Relaxed surfaces of FLi2O2Al7N6 (I-4m2)

Miller indices refer to the conventional cell with roughly a = 3.1 Å, c = 39.2 Å. A slab's termination, or an adsorbate's site, needn't be the most stable one. Unless it was free, the lattice is the bulk crystal's, which may come from another functional.

A (001) slab (14 Al, 2 F, 4 Li, 12 N and 4 O atoms), relaxed in r2SCAN with the first 22 atoms held:
36
Lattice="4.345 0 0 0 4.345 0 0 0 33.6219" pbc="T T F"
Al 3.259 1.086 11.284
Al 1.086 3.259 11.284
N 0 0 12.37
N 2.173 2.173 12.37
Al 1.086 1.086 13.467
Al 3.259 3.259 13.467
N 2.173 0 14.566
N 0 2.173 14.566
Al 3.259 1.086 15.665
Al 1.086 3.259 15.665
N 0 0 16.764
N 2.173 2.173 16.764
Al 1.086 1.086 17.863
Al 3.259 3.259 17.863
N 2.173 0 18.962
N 0 2.173 18.962
Al 3.259 1.086 20.061
Al 1.086 3.259 20.061
N 0 0 21.16
N 2.173 2.173 21.16
Al 1.086 1.086 22.259
Al 3.259 3.259 22.259
Li 1.086 3.259 7.363
F 2.169 2.176 8.079
F 0.003 4.342 8.079
Li 1.086 1.086 9.138
Li 3.259 3.259 9.138
O 0.002 2.174 10.348
O 2.171 4.343 10.348
N 4.342 2.176 23.356
N 2.176 4.342 23.356
Al 3.259 1.086 24.443
Al 1.086 3.259 24.443
O 0.028 0.028 25.382
O 2.145 2.145 25.382
Li 1.086 1.086 26.344

A (101) slab (28 Al, 4 F, 8 Li, 24 N and 8 O atoms), relaxed in r2SCAN with the first 28 atoms held:
72
Lattice="3.0724 0 0 -1.5362 19.6222 0 0 0 26.0522" pbc="T T F"
N 1.536 10.486 10.767
Al 0 11.581 10.853
N 1.536 14.866 11.111
Al 0 15.949 11.196
F 1.536 19.141 11.447
Li 1.536 0.568 11.529
N 0 3.794 11.783
Al 1.536 4.888 11.869
N 0 8.174 12.127
Al 1.536 9.27 12.213
N 0 12.556 12.471
Al 1.536 13.652 12.557
O 0 16.763 12.801
Li 1.536 17.972 12.896
O 1.536 1.657 13.156
Al 0 2.591 13.229
N 1.536 5.863 13.486
Al 0 6.959 13.572
N 1.536 10.245 13.83
Al 0 11.341 13.916
N 1.536 14.626 14.174
Al 0 15.708 14.259
F 1.536 18.901 14.51
Li 1.536 0.327 14.592
N 0 3.553 14.846
Al 1.536 4.647 14.932
N 0 7.934 15.19
Al 1.536 9.029 15.276
O 1.536 2.865 6.452
Al 0 3.333 7.022
N 1.536 6.376 7.359
Al 0 7.257 7.609
N 1.536 10.758 7.707
Al 0 11.624 7.949
N 1.536 15.174 8.065
Al 0 16.003 8.36
F 1.536 19.406 8.44
Li 1.536 0.619 8.578
N 0 4.075 8.691
Al 1.536 5.172 8.784
N 0 8.426 9.041
Al 1.536 9.525 9.103
N 0 12.815 9.371
Al 1.536 13.901 9.452
O 0 17.052 9.777
Li 1.536 18.208 9.842
O 1.536 1.931 10.01
Al 0 2.852 10.151
N 1.536 6.107 10.419
Al 0 7.213 10.53
N 0 12.297 15.521
Al 1.536 13.414 15.615
O 0 16.544 15.804
Li 1.536 17.708 16.035
O 1.536 1.442 16.241
Al 0 2.357 16.357
N 1.536 5.644 16.561
Al 0 6.724 16.696
N 1.536 10.016 16.911
Al 0 11.113 17.04
N 1.536 14.406 17.21
Al 0 15.528 17.329
Li 1.536 0.076 17.568
F 1.536 18.847 17.616
Al 1.536 4.26 17.809
N 0 3.38 17.907
Al 1.536 8.636 18.15
N 0 7.74 18.251
Al 1.536 13.05 18.457
N 0 12.142 18.581
O 0 16.511 18.702
Li 1.536 17.328 18.957

A (1 1 18) slab (49 Al, 7 F, 14 Li, 42 N and 14 O atoms), relaxed in r2SCAN:
126
Lattice="4.345 0 0 0 27.6582 0 0 0 23.4091" pbc="T T F"
N 4.281 3.094 7.008
N 4.266 6.207 7.024
N 4.293 27.641 7.036
N 4.238 9.31 7.108
N 4.329 21.432 7.12
N 4.307 24.535 7.078
Al 3.434 1.542 7.189
Al 3.421 4.654 7.182
Al 3.396 7.758 7.228
O 4.072 12.321 7.189
Al 3.444 26.09 7.229
Li 3.294 13.888 7.281
F 4.277 15.398 7.261
Li 3.345 16.845 7.264
O 0.033 18.426 7.306
Al 3.457 22.985 7.274
Al 3.349 10.838 7.383
Al 3.492 19.897 7.39
Al 1.086 -0.001 8.514
N 2.148 1.545 8.536
Al 1.075 3.103 8.484
N 2.137 4.644 8.529
Al 1.059 6.202 8.505
N 2.119 7.736 8.578
Al 1.024 9.274 8.576
O 2.057 10.711 8.576
Li 1.015 12.391 8.555
Al 1.113 21.456 8.615
N 2.173 23.003 8.619
Al 1.096 24.555 8.56
N 2.16 26.103 8.576
F 2.12 13.896 8.74
Li 1.042 15.322 8.687
Al 1.115 18.327 8.721
N 2.175 19.893 8.667
O 2.199 16.942 8.811
N 0.002 0.009 10.109
Al 3.256 1.563 10.096
N 4.337 3.102 10.077
Al 3.244 4.662 10.093
N 4.327 6.192 10.095
Al 3.228 7.737 10.132
O 4.311 9.151 10.054
Al 3.264 26.123 10.142
Li 3.214 10.801 10.213
F 4.32 12.295 10.229
Li 3.232 13.778 10.202
N 0.003 18.392 10.238
N 0.015 21.478 10.192
Al 3.271 23.028 10.192
N 0.011 24.573 10.151
Al 3.258 16.834 10.255
Al 3.27 19.929 10.256
O 4.341 15.434 10.352
N 2.166 1.572 11.639
Al 1.078 3.131 11.615
N 2.16 4.66 11.63
Al 1.068 6.211 11.63
O 2.153 7.622 11.552
Al 1.085 0.029 11.654
Li 1.053 9.262 11.688
F 2.139 10.764 11.705
Li 1.053 12.266 11.722
N 2.175 23.047 11.725
Al 1.088 24.593 11.705
N 2.175 26.14 11.684
Al 1.068 15.317 11.779
N 2.16 16.868 11.779
Al 1.078 18.397 11.795
N 2.166 19.956 11.77
Al 1.085 21.499 11.756
O 2.153 13.906 11.858
O 4.341 6.094 13.057
N 0.015 0.05 13.217
Al 3.27 1.599 13.153
N 0.003 3.136 13.172
Al 3.258 4.694 13.154
Li 3.232 7.75 13.207
F 4.32 9.233 13.18
Li 3.214 10.727 13.196
Al 3.271 26.159 13.217
Al 3.228 13.791 13.277
N 4.327 15.336 13.314
Al 3.244 16.866 13.316
N 4.337 18.426 13.332
Al 3.256 19.965 13.313
N 0.002 21.519 13.3
Al 3.264 23.063 13.267
N 0.011 24.613 13.258
O 4.311 12.377 13.355
O 2.199 4.586 14.598
N 2.175 1.635 14.742
Al 1.115 3.201 14.688
Li 1.042 6.206 14.722
F 2.12 7.632 14.669
Al 1.113 0.072 14.794
O 2.057 10.817 14.834
Al 1.024 12.254 14.833
N 2.119 13.792 14.831
N 2.16 23.083 14.833
Al 1.096 24.631 14.849
N 2.173 26.183 14.79
Li 1.015 9.137 14.854
Al 1.059 15.326 14.904
N 2.137 16.885 14.881
Al 1.075 18.425 14.925
N 2.148 19.983 14.873
Al 1.086 21.529 14.895
Al 3.492 1.631 16.019
Al 3.349 10.69 16.026
O 0.033 3.102 16.103
Li 3.345 4.683 16.145
F 4.277 6.13 16.148
Li 3.294 7.64 16.128
Al 3.457 26.201 16.135
O 4.072 9.207 16.22
Al 3.396 13.77 16.181
Al 3.421 16.874 16.227
Al 3.434 19.986 16.221
Al 3.444 23.096 16.18
N 4.329 0.096 16.289
N 4.238 12.218 16.301
N 4.307 24.651 16.331
N 4.266 15.321 16.385
N 4.281 18.434 16.401
N 4.293 21.545 16.373

A (001) slab (14 Al, 2 F, 4 Li, 12 N and 4 O atoms), relaxed in r2SCAN:
36
Lattice="4.345 0 0 0 4.345 0 0 0 33.6219" pbc="T T F"
F 0 0 7.157
Li 1.003 1.003 8.078
Li 3.342 3.342 8.078
O 2.173 0 9.297
O 0 2.173 9.297
Al 3.261 1.085 10.234
Al 1.084 3.26 10.234
N 0 0 11.321
N 2.173 2.173 11.318
Al 1.086 1.086 12.417
Al 3.259 3.259 12.417
N 2.173 0 13.516
N 0 2.173 13.516
Al 3.259 1.086 14.614
Al 1.086 3.259 14.614
N 0 0 15.713
N 2.173 2.173 15.712
Al 1.086 1.086 16.811
Al 3.259 3.259 16.811
N 2.173 0 17.91
N 0 2.173 17.909
Al 3.259 1.086 19.008
Al 1.086 3.259 19.008
N 0 0 20.106
N 2.173 2.173 20.106
Al 1.086 1.086 21.205
Al 3.259 3.259 21.205
N 2.173 0 22.304
N 0 2.173 22.301
Al 3.261 1.088 23.388
Al 1.084 3.257 23.388
O 0 0 24.325
O 2.173 2.173 24.325
Li 1.003 1.17 25.544
Li 3.342 3.175 25.544
F 0 2.173 26.465

A (102) slab (49 Al, 7 F, 14 Li, 42 N and 14 O atoms), relaxed in r2SCAN with the first 52 atoms held:
126
Lattice="3.0724 0 0 0 39.6035 0 0 0 25.7039" pbc="T T F"
N 0 3.759 10.731
Al 0 33.568 10.747
Al 1.536 4.843 10.901
N 1.536 14.851 10.917
Al 0 15.923 11.086
N 0 25.731 11.071
Al 1.536 26.816 11.242
O 1.536 36.651 11.231
N 0 8.1 11.412
Li 0 37.849 11.42
Al 1.536 9.186 11.583
F 1.536 19.087 11.583
Li 0 20.126 11.746
N 0 30.073 11.753
O 1.536 1.523 11.934
Al 1.536 31.159 11.924
Al 0 2.448 12.08
N 0 12.443 12.094
N 1.536 23.323 12.248
Al 1.536 13.528 12.265
Al 0 24.407 12.418
N 0 34.414 12.435
N 1.536 5.691 12.589
Al 1.536 35.487 12.604
O 0 16.611 12.749
Al 0 6.776 12.759
Li 1.536 17.809 12.937
N 1.536 27.664 12.93
Al 0 28.749 13.1
F 0 38.65 13.1
Li 1.536 0.086 13.264
N 1.536 10.033 13.271
Al 0 11.119 13.441
O 0 21.086 13.452
Al 1.536 22.012 13.597
N 1.536 32.006 13.612
N 0 3.283 13.766
Al 0 33.092 13.782
Al 1.536 4.367 13.936
N 1.536 14.374 13.953
Al 0 15.447 14.121
N 0 25.254 14.106
Al 1.536 26.34 14.277
O 1.536 36.174 14.266
N 0 7.624 14.447
Li 0 37.372 14.455
Al 1.536 8.709 14.618
F 1.536 18.61 14.618
Li 0 19.649 14.781
N 0 29.596 14.788
O 1.536 1.046 14.969
Al 1.536 30.682 14.959
O 0 22.937 6.793
F 0 0.131 7.037
Li 1.536 0.902 7.258
Al 1.536 23.25 7.423
N 1.536 33.074 7.599
N 0 4.325 7.722
Li 0 38.083 7.825
Al 0 33.911 7.904
Al 1.536 5.131 8.014
N 0 26.272 8.057
O 1.536 37.143 8.262
N 0 8.648 8.406
Al 1.536 27.142 8.361
F 1.536 19.611 8.571
Al 1.536 9.482 8.7
O 1.536 2.046 8.849
N 0 30.597 8.784
Al 1.536 31.598 8.759
Al 0 2.926 8.96
Li 0 20.168 9.047
N 0 12.99 9.073
N 1.536 23.838 9.177
Li 1.536 17.876 9.339
Al 0 24.934 9.333
Al 1.536 13.864 9.369
N 0 34.912 9.446
Al 1.536 36.02 9.538
N 1.536 6.209 9.555
Al 0 7.266 9.653
O 0 17.016 9.788
N 1.536 28.15 9.91
Al 0 29.279 10.009
Li 1.536 0.502 10.14
N 1.536 10.543 10.24
Al 0 11.635 10.322
F 0 39.226 10.259
O 0 21.611 10.405
Al 1.536 22.501 10.507
N 1.536 32.489 10.613
Al 0 1.977 15.114
N 0 11.966 15.187
Al 1.536 13.059 15.325
N 1.536 22.844 15.32
Al 0 23.957 15.487
N 0 33.912 15.512
Al 1.536 34.972 15.555
N 1.536 5.224 15.673
O 0 16.207 15.795
Li 1.536 17.266 15.798
Al 0 6.284 15.85
N 1.536 27.182 16.003
Al 0 28.266 16.173
Li 1.536 39.287 16.178
F 0 38.285 16.272
N 1.536 9.594 16.396
Al 0 10.619 16.425
Al 1.536 21.515 16.541
N 1.536 31.523 16.717
N 0 2.813 16.795
Al 1.536 3.708 16.753
O 0 20.737 16.751
Al 0 14.824 16.921
Al 0 32.576 16.878
N 1.536 13.954 16.989
Al 1.536 25.709 17.116
N 0 24.792 17.152
O 1.536 35.771 17.239
Li 0 36.806 17.254
N 0 7.197 17.494
Al 1.536 8.068 17.51
N 0 29.126 17.838
Al 1.536 30.013 17.798
Al 1.536 34.393 18.367
N 0 33.544 18.509

A (103) slab (28 Al, 4 F, 8 Li, 24 N and 8 O atoms), relaxed in r2SCAN with the first 25 atoms held:
72
Lattice="3.0724 0 0 -1.5362 20.0975 0 0 0 25.2852" pbc="T T F"
N 1.536 5.255 11.012
N 0 12.025 11.028
F 1.536 18.688 11.02
Al 0 6.324 11.264
Al 1.536 13.094 11.281
Li 0 19.712 11.261
N 0 2.765 12.003
N 1.536 9.533 12.02
O 0 16.131 11.996
Al 1.536 3.833 12.255
Al 0 10.603 12.272
Li 1.536 17.312 12.274
O 1.536 0.444 13.035
N 0 7.042 13.011
N 1.536 13.81 13.027
Al 0 1.355 13.25
Al 1.536 8.111 13.263
Al 0 14.867 13.276
N 1.536 4.55 14.002
N 0 11.32 14.019
F 1.536 17.984 14.011
Al 0 5.62 14.254
Al 1.536 12.39 14.271
Li 0 19.008 14.252
O 0 15.427 14.986
O 1.536 3.037 6.522
N 0 8.507 7.073
N 1.536 15.337 7.118
Al 0 3.431 7.156
Al 1.536 9.296 7.435
Al 0 16.08 7.533
N 1.536 5.919 8.014
Al 0 6.926 8.073
N 0 12.783 8.134
F 1.536 19.432 8.129
Al 1.536 13.768 8.161
Li 1.536 0.177 8.305
N 0 3.521 9.014
N 1.536 10.25 9.036
O 0 16.879 9.113
Al 1.536 4.602 9.249
Al 0 11.329 9.226
Li 1.536 18.011 9.282
O 1.536 1.181 10.018
N 0 7.728 10.034
N 1.536 14.51 10.059
Al 0 2.089 10.189
Al 1.536 8.775 10.233
Al 0 15.535 10.303
N 0 2.038 15.031
N 1.536 8.824 15.081
Al 1.536 3.095 15.194
Al 0 9.883 15.194
Li 1.536 16.58 15.264
N 1.536 13.103 16.012
N 0 6.328 16.066
O 0 19.818 16.098
Al 0 0.622 16.32
Al 1.536 7.386 16.34
Al 0 14.218 16.296
N 1.536 3.851 17.043
Al 1.536 11.69 17.089
F 1.536 17.33 17.105
Li 0 18.226 17.119
Al 0 4.857 17.178
N 0 10.69 17.186
O 0 14.803 17.884
N 0 1.403 18.017
N 1.536 8.18 18.034
Al 1.536 2.274 18.083
Al 0 9.048 18.086
Li 1.536 15.654 18.2
